Relaxed structures: Fm-3m PbF2(111) on C2221 Y3TaO7(110)

6 cells of PbF2(111) on 2 of Y3TaO7(110), with [1-21] along [001]; the film is strained by +2.9% and +2.8% in the plane and −2.9% along its normal. The learned potential PET-MAD placed the film on the substrate, for up to three pairs of terminations. DFT then relaxed up to 6 Å on each side of the interface, with the rest of the substrate held and the rest of the film rigid, and the same atoms of each slab alone.

The interface (72 F, 84 O, 36 Pb, 12 Ta and 36 Y atoms), relaxed in r2SCAN+rVV10:
240
Lattice="0 7.4245 0 -12.8481 0 0 0 0 50.4" pbc="T T F"
O -9.116 2.911 6.607
O -2.692 2.911 6.607
O -6.574 3.998 7.78
O -0.15 3.998 7.78
O -6.636 7.154 7.766
O -0.212 7.154 7.766
O -9.013 5.577 7.875
O -2.589 5.577 7.875
O -10.273 0.383 8.045
O -3.849 0.383 8.045
Ta -8.492 3.655 8.078
Ta -2.068 3.655 8.078
Y -11.876 1.955 8.216
Y -5.452 1.955 8.216
Y -11.462 5.593 8.218
Y -5.038 5.593 8.218
Ta -8.443 7.366 8.403
Ta -2.019 7.366 8.403
O -7.814 1.823 8.749
O -1.39 1.823 8.749
O -10.462 3.604 8.827
O -4.038 3.604 8.827
O -8.434 7.16 10.248
O -2.01 7.16 10.248
O -11.773 1.746 10.344
O -5.349 1.746 10.344
O -8.305 3.871 10.281
O -1.881 3.871 10.281
O -11.733 5.653 10.4
O -5.309 5.653 10.4
Y -7.485 1.853 11.067
Y -1.061 1.853 11.067
Y -10.441 3.727 11.068
Y -4.017 3.727 11.068
Y -10.739 0 11.522
Y -4.315 0 11.522
Y -7.357 5.468 11.476
Y -0.933 5.468 11.476
O -9.542 1.867 12.093
O -3.118 1.867 12.093
O -9.446 5.568 12.147
O -3.022 5.568 12.147
O -6.532 0.188 12.352
O -0.108 0.188 12.352
O -6.658 3.405 12.448
O -0.234 3.405 12.448
O -10.857 7.236 13.846
O -4.433 7.236 13.846
O -6.94 5.568 13.931
O -0.516 5.568 13.931
O -10.906 4.02 13.996
O -4.482 4.02 13.996
Ta -12.794 0 14.346
Ta -6.37 0 14.346
Y -9.802 1.91 14.337
Y -3.378 1.91 14.337
Ta -12.786 3.712 14.334
Ta -6.362 3.712 14.334
Y -9.354 5.622 14.342
Y -2.93 5.622 14.342
O -8.249 0.308 14.683
O -1.825 0.308 14.683
O -12.216 1.856 14.748
O -5.792 1.856 14.748
O -8.299 3.524 14.834
O -1.875 3.524 14.834
O -12.498 7.117 16.232
O -6.074 7.117 16.232
O -12.624 3.9 16.328
O -6.2 3.9 16.328
O -9.71 1.856 16.532
O -3.286 1.856 16.532
O -9.627 5.568 16.591
O -3.203 5.568 16.591
Y -11.814 1.802 17.164
Y -5.39 1.802 17.164
Y -8.414 3.712 17.216
Y -1.99 3.712 17.216
Y -8.64 0 17.534
Y -2.216 0 17.534
Y -11.663 5.515 17.586
Y -5.239 5.515 17.586
O -7.426 1.856 18.159
O -1.002 1.856 18.159
O -7.343 5.568 18.217
O -0.919 5.568 18.217
O -10.853 0.188 18.422
O -4.429 0.188 18.422
O -10.979 3.405 18.518
O -4.555 3.405 18.518
O -2.348 7.23 19.908
O -8.791 3.972 19.998
O -11.232 5.564 20.024
O -4.843 5.572 20.009
O -8.76 7.22 19.955
O -2.38 4.016 20.07
Ta -10.714 0.012 20.409
Ta -4.263 0.005 20.4
Y -7.721 1.912 20.415
Y -1.287 1.918 20.403
Ta -10.666 3.697 20.403
Ta -4.262 3.704 20.416
Y -7.252 5.561 20.403
Y -0.823 5.625 20.415
O -12.584 0.326 20.608
O -3.691 1.85 20.837
O -6.16 0.283 20.887
O -10.104 1.845 20.855
O -12.613 3.51 20.874
O -6.175 3.478 20.857
O -3.911 7.093 22.265
O -10.509 3.938 22.369
O -4.101 3.905 22.43
O -10.568 7.158 22.356
O -1.135 1.821 22.609
O -7.649 1.984 22.622
O -7.517 5.474 22.601
O -1.056 5.583 22.64
Y -12.669 3.707 23.214
Y -6.536 0.06 23.327
Y -3.201 1.68 23.307
Y -9.698 1.709 23.353
Y -6.252 3.671 23.351
Y -9.562 5.597 23.589
Y -3.167 5.562 23.631
Y -0.098 7.419 23.698
O -5.237 1.726 24.114
O -11.721 1.913 24.267
O -8.572 0.031 24.369
O -5.296 5.722 24.394
O -2.259 0.019 24.504
F -2.202 3.61 24.496
O -11.686 5.471 24.467
F -8.946 3.623 24.552
F -6.518 3.6 25.655
F -0.007 0.002 26.004
Pb -6.239 5.928 26.504
Pb -4.516 2.269 26.64
Pb -12.614 2.379 26.659
Pb -10.959 5.993 26.665
Pb -8.611 2.479 26.827
Pb -2.192 6.453 26.783
F -10.693 3.666 27.084
F -4.361 7.357 27.064
F -4.58 4.662 27.433
F -10.915 1.078 27.487
F -1.975 1.152 27.491
F -6.465 1.516 27.501
F -8.216 4.601 27.537
F -0.049 5.157 27.503
F -4.284 2.359 29.115
F -12.837 2.44 29.151
F -8.637 2.355 29.188
F -2.212 6.206 29.213
F -10.745 6.109 29.294
F -6.42 6.147 29.32
Pb -6.412 1.115 30.008
Pb -10.755 1.158 30.012
Pb -2.172 1.22 30.002
Pb -12.826 4.886 30.011
Pb -8.573 4.908 29.987
Pb -4.352 4.91 29.98
F -10.729 3.654 30.784
F -6.447 3.654 30.784
F -2.164 3.654 30.784
F -8.588 7.367 30.784
F -4.306 7.367 30.784
F -0.023 7.367 30.784
F -10.73 1.18 32.515
F -6.447 1.18 32.515
F -2.164 1.18 32.515
F -8.588 4.892 32.515
F -4.306 4.892 32.515
F -0.023 4.892 32.515
Pb -10.73 3.655 33.302
Pb -6.447 3.655 33.302
Pb -2.164 3.655 33.302
Pb -8.588 7.368 33.302
Pb -4.306 7.368 33.302
Pb -0.023 7.368 33.302
F -8.588 2.417 34.089
F -4.306 2.417 34.089
F -0.023 2.417 34.089
F -10.729 6.129 34.089
F -6.447 6.129 34.089
F -2.164 6.129 34.089
F -10.73 3.654 35.819
F -6.447 3.654 35.819
F -2.164 3.654 35.819
F -8.588 7.367 35.819
F -4.306 7.367 35.819
F -0.023 7.367 35.819
Pb -8.588 2.418 36.606
Pb -4.306 2.418 36.606
Pb -0.023 2.418 36.606
Pb -10.73 6.13 36.606
Pb -6.447 6.13 36.606
Pb -2.164 6.13 36.606
F -10.729 1.179 37.393
F -6.447 1.179 37.393
F -2.164 1.179 37.393
F -8.588 4.892 37.393
F -4.306 4.892 37.393
F -0.023 4.892 37.393
F -8.588 2.417 39.124
F -4.306 2.417 39.124
F -0.023 2.417 39.124
F -10.73 6.129 39.124
F -6.447 6.129 39.124
F -2.164 6.129 39.124
Pb -10.734 1.187 39.935
Pb -6.451 1.187 39.935
Pb -2.168 1.187 39.935
Pb -8.592 4.899 39.935
Pb -4.31 4.899 39.935
Pb -0.027 4.899 39.935
F -10.725 3.661 40.822
F -6.442 3.661 40.822
F -2.16 3.661 40.822
F -8.584 7.374 40.822
F -4.301 7.374 40.822
F -0.018 7.374 40.822
F -10.72 1.194 42.347
F -6.438 1.194 42.347
F -2.155 1.194 42.347
F -8.579 4.907 42.347
F -4.296 4.907 42.347
F -0.014 4.907 42.347
Pb -10.737 3.669 43.215
Pb -6.454 3.669 43.215
Pb -2.171 3.669 43.215
Pb -8.595 7.381 43.215
Pb -4.313 7.381 43.215
Pb -0.03 7.381 43.215
F -8.579 2.436 43.723
F -4.296 2.436 43.723
F -0.014 2.436 43.723
F -10.72 6.148 43.723
F -6.438 6.148 43.723
F -2.155 6.148 43.723

The strained slab of Fm-3m PbF2(111) alone (72 F and 36 Pb atoms), relaxed in r2SCAN+rVV10:
108
Lattice="0 7.4245 0 -12.8481 0 0 0 0 30.72" pbc="T T F"
F -4.286 7.373 6.647
F -10.715 3.659 6.678
F -6.431 3.659 6.664
F -2.144 3.662 6.689
F -8.571 7.373 6.668
F -0.004 7.375 6.678
Pb -8.579 2.424 7.146
Pb -4.293 2.426 7.138
Pb -10.716 6.135 7.147
Pb -6.436 6.135 7.136
Pb -0.014 2.422 7.155
Pb -2.151 6.135 7.154
F -10.711 1.19 7.997
F -6.423 1.192 7.988
F -2.151 1.193 7.989
F -8.566 4.901 7.99
F -4.291 4.907 7.989
F -0.002 4.9 7.995
F -8.573 2.423 9.516
F -4.289 2.425 9.508
F -0.008 2.429 9.526
F -10.71 6.146 9.519
F -6.425 6.139 9.505
F -2.142 6.137 9.523
Pb -10.716 1.191 10.4
Pb -6.431 1.188 10.394
Pb -2.152 1.187 10.393
Pb -8.571 4.898 10.393
Pb -4.289 4.897 10.393
Pb -0.005 4.9 10.398
F -10.716 3.66 11.19
F -6.434 3.66 11.19
F -2.151 3.66 11.19
F -8.575 7.373 11.19
F -4.292 7.373 11.19
F -0.01 7.373 11.19
F -10.717 1.185 12.921
F -6.434 1.185 12.921
F -2.151 1.185 12.921
F -8.575 4.898 12.921
F -4.293 4.898 12.921
F -0.01 4.898 12.921
Pb -10.717 3.661 13.708
Pb -6.434 3.661 13.708
Pb -2.151 3.661 13.708
Pb -8.575 7.373 13.708
Pb -4.293 7.373 13.708
Pb -0.01 7.373 13.708
F -8.575 2.423 14.495
F -4.292 2.423 14.495
F -0.01 2.423 14.495
F -10.716 6.135 14.495
F -6.434 6.135 14.495
F -2.151 6.135 14.495
F -10.717 3.66 16.226
F -6.434 3.66 16.226
F -2.151 3.66 16.226
F -8.575 7.373 16.226
F -4.293 7.373 16.226
F -0.01 7.373 16.226
Pb -8.575 2.424 17.012
Pb -4.293 2.424 17.012
Pb -0.01 2.424 17.012
Pb -10.717 6.136 17.012
Pb -6.434 6.136 17.012
Pb -2.151 6.136 17.012
F -10.716 1.185 17.799
F -6.434 1.185 17.799
F -2.151 1.185 17.799
F -8.575 4.898 17.799
F -4.292 4.898 17.799
F -0.01 4.898 17.799
F -8.575 2.423 19.53
F -4.293 2.423 19.53
F -0.01 2.423 19.53
F -10.717 6.135 19.53
F -6.434 6.135 19.53
F -2.151 6.135 19.53
Pb -10.721 1.193 20.341
Pb -6.438 1.193 20.341
Pb -2.155 1.193 20.341
Pb -8.579 4.905 20.341
Pb -4.297 4.905 20.341
Pb -0.014 4.905 20.341
F -10.712 3.667 21.229
F -6.429 3.667 21.229
F -2.147 3.667 21.229
F -8.571 7.38 21.229
F -4.288 7.38 21.229
F -0.005 7.38 21.229
F -10.707 1.2 22.753
F -6.425 1.2 22.753
F -2.142 1.2 22.753
F -8.566 4.912 22.753
F -4.283 4.912 22.753
F -0.001 4.912 22.753
Pb -10.724 3.675 23.621
Pb -6.441 3.675 23.621
Pb -2.158 3.675 23.621
Pb -8.582 7.387 23.621
Pb -4.3 7.387 23.621
Pb -0.017 7.387 23.621
F -8.566 2.442 24.129
F -4.283 2.442 24.129
F -0.001 2.442 24.129
F -10.707 6.154 24.129
F -6.425 6.154 24.129
F -2.142 6.154 24.129

The interface (72 F, 84 O, 36 Pb, 12 Ta and 36 Y atoms), relaxed in r2SCAN+rVV10:
240
Lattice="0 7.4245 0 -12.8481 0 0 0 0 50.4" pbc="T T F"
O -10.548 3.737 6.866
O -4.124 3.737 6.866
O -7.382 1.874 7.014
O -0.958 1.874 7.014
O -7.415 5.501 7.223
O -0.991 5.501 7.223
Y -9.498 1.954 7.574
Y -3.074 1.954 7.574
Y -12.584 3.684 7.721
Y -6.16 3.684 7.721
Y -9.423 5.281 7.984
Y -2.999 5.281 7.984
Y -6.603 7.416 8.062
Y -0.179 7.416 8.062
O -11.543 1.722 8.634
O -5.119 1.722 8.634
O -11.442 5.785 8.604
O -5.018 5.785 8.604
O -8.778 0.171 8.842
O -2.354 0.171 8.842
O -8.801 3.376 8.998
O -2.377 3.376 8.998
O -6.569 3.981 10.38
O -0.145 3.981 10.38
O -6.606 7.205 10.377
O -0.182 7.205 10.377
O -9.032 5.548 10.451
O -2.607 5.548 10.451
Y -11.878 1.871 10.819
Y -5.454 1.871 10.819
Y -11.466 5.624 10.802
Y -5.042 5.624 10.802
Ta -8.531 7.417 10.846
Ta -2.107 7.417 10.846
Ta -8.446 3.713 10.87
Ta -2.022 3.713 10.87
O -10.393 0.242 11.292
O -3.969 0.242 11.292
O -7.907 1.852 11.257
O -1.483 1.852 11.257
O -10.393 3.516 11.34
O -3.97 3.516 11.34
O -8.177 7.117 12.73
O -1.753 7.117 12.73
O -8.303 3.9 12.826
O -1.879 3.9 12.826
O -11.813 1.856 13.03
O -5.388 1.856 13.03
O -11.73 5.568 13.089
O -5.306 5.568 13.089
Y -7.493 1.802 13.662
Y -1.069 1.802 13.662
Y -10.516 3.712 13.714
Y -4.092 3.712 13.714
Y -10.742 0 14.032
Y -4.318 0 14.032
Y -7.341 5.515 14.084
Y -0.917 5.515 14.084
O -9.528 1.856 14.656
O -3.105 1.856 14.656
O -9.446 5.568 14.715
O -3.022 5.568 14.715
O -6.532 0.188 14.92
O -0.108 0.188 14.92
O -6.658 3.405 15.016
O -0.234 3.405 15.016
O -10.857 7.236 16.414
O -4.433 7.236 16.414
O -6.94 5.568 16.499
O -0.516 5.568 16.499
O -10.906 4.02 16.564
O -4.482 4.02 16.564
Ta -12.794 0 16.914
Ta -6.37 0 16.914
Y -9.802 1.91 16.905
Y -3.378 1.91 16.905
Ta -12.786 3.712 16.902
Ta -6.362 3.712 16.902
Y -9.354 5.622 16.91
Y -2.93 5.622 16.91
O -8.249 0.308 17.252
O -1.825 0.308 17.252
O -12.216 1.856 17.316
O -5.792 1.856 17.316
O -8.299 3.524 17.402
O -1.875 3.524 17.402
O -12.498 7.117 18.8
O -6.074 7.117 18.8
O -12.624 3.9 18.896
O -6.2 3.9 18.896
O -9.721 1.811 19.09
O -3.292 1.829 19.091
O -9.63 5.595 19.148
O -3.194 5.583 19.147
Y -11.817 1.784 19.736
Y -8.422 3.696 19.712
Y -5.38 1.789 19.772
Y -2.013 3.705 19.754
Y -2.219 0.008 20.123
Y -5.248 5.525 20.157
Y -11.688 5.559 20.155
Y -8.678 7.419 20.183
O -7.457 1.894 20.815
O -0.985 1.928 20.798
O -10.692 3.5 20.947
O -7.402 5.466 20.862
O -0.939 5.476 20.871
O -4.401 0.141 20.95
O -10.869 0.18 21.012
O -4.311 3.467 21.016
O -2.253 7.324 22.382
O -4.914 5.539 22.484
O -11.356 5.571 22.532
O -8.742 7.237 22.525
Ta -10.733 3.681 22.8
Ta -4.315 3.667 22.921
Ta -4.244 7.373 22.976
Y -7.743 1.863 23.107
Y -1.35 1.924 23.075
O -2.402 4.055 23.078
Y -7.237 5.612 23.05
Y -0.863 5.666 23.069
Ta -10.707 7.412 23.072
O -10.179 1.87 23.244
O -3.799 1.844 23.272
O -6.212 3.441 23.302
O -8.979 4.163 23.332
O -6.096 0.319 23.352
O -12.571 0.371 23.471
O -12.496 3.417 23.459
O -3.553 6.697 24.582
O -10.303 6.891 24.83
F -4.303 4.079 24.957
F -7.964 1.718 25.315
F -1.749 1.865 25.296
F -0.401 5.588 25.298
F -7.104 5.697 25.282
Pb -12.601 0.28 26.273
Pb -2.189 4.016 26.381
Pb -4.265 0.185 26.455
Pb -10.725 3.847 26.517
Pb -6.299 3.813 26.456
Pb -8.828 7.271 26.477
F -10.432 1.523 27.024
F -0.061 3.019 27.162
F -2.265 6.818 27.201
F -4 2.715 27.28
F -8.569 4.216 27.316
F -11.024 6.13 27.321
F -5.163 5.625 27.361
F -12.837 0.3 28.817
F -10.796 3.842 28.807
F -2.092 4.066 28.841
F -6.401 3.818 28.971
F -8.571 0.291 29.067
F -4.307 0.27 29.135
Pb -4.262 2.723 29.729
Pb -8.56 2.779 29.7
Pb -0.031 2.756 29.667
Pb -6.331 6.408 29.738
Pb -2.119 6.495 29.686
Pb -10.703 6.551 29.753
F -10.712 1.499 30.497
F -6.429 1.499 30.497
F -2.147 1.499 30.497
F -8.571 5.211 30.497
F -4.288 5.211 30.497
F -0.005 5.211 30.497
F -8.571 2.736 32.227
F -4.288 2.736 32.227
F -0.006 2.736 32.227
F -10.712 6.448 32.227
F -6.43 6.448 32.227
F -2.147 6.448 32.227
Pb -10.712 1.5 33.014
Pb -6.43 1.5 33.014
Pb -2.147 1.5 33.014
Pb -8.571 5.212 33.014
Pb -4.288 5.212 33.014
Pb -0.006 5.212 33.014
F -8.571 0.261 33.801
F -4.288 0.261 33.801
F -0.005 0.261 33.801
F -10.712 3.973 33.801
F -6.429 3.973 33.801
F -2.147 3.973 33.801
F -10.712 1.499 35.532
F -6.43 1.499 35.532
F -2.147 1.499 35.532
F -8.571 5.211 35.532
F -4.288 5.211 35.532
F -0.006 5.211 35.532
Pb -8.571 0.262 36.318
Pb -4.288 0.262 36.318
Pb -0.006 0.262 36.318
Pb -10.712 3.974 36.318
Pb -6.43 3.974 36.318
Pb -2.147 3.974 36.318
F -8.571 2.736 37.105
F -4.288 2.736 37.105
F -0.005 2.736 37.105
F -10.712 6.448 37.105
F -6.429 6.448 37.105
F -2.147 6.448 37.105
F -8.571 0.261 38.836
F -4.288 0.261 38.836
F -0.006 0.261 38.836
F -10.712 3.973 38.836
F -6.43 3.973 38.836
F -2.147 3.973 38.836
Pb -8.575 2.743 39.647
Pb -4.292 2.743 39.647
Pb -0.01 2.743 39.647
Pb -10.716 6.455 39.647
Pb -6.434 6.455 39.647
Pb -2.151 6.455 39.647
F -10.708 1.506 40.535
F -6.425 1.506 40.535
F -2.142 1.506 40.535
F -8.566 5.218 40.535
F -4.284 5.218 40.535
F -0.001 5.218 40.535
F -12.844 2.751 42.059
F -8.562 2.751 42.059
F -4.279 2.751 42.059
F -10.703 6.463 42.059
F -6.42 6.463 42.059
F -2.138 6.463 42.059
Pb -10.719 1.513 42.927
Pb -6.437 1.513 42.927
Pb -2.154 1.513 42.927
Pb -8.578 5.225 42.927
Pb -4.295 5.225 42.927
Pb -0.013 5.225 42.927
F -12.844 0.28 43.436
F -8.562 0.28 43.436
F -4.279 0.28 43.436
F -10.703 3.992 43.436
F -6.42 3.992 43.436
F -2.138 3.992 43.436
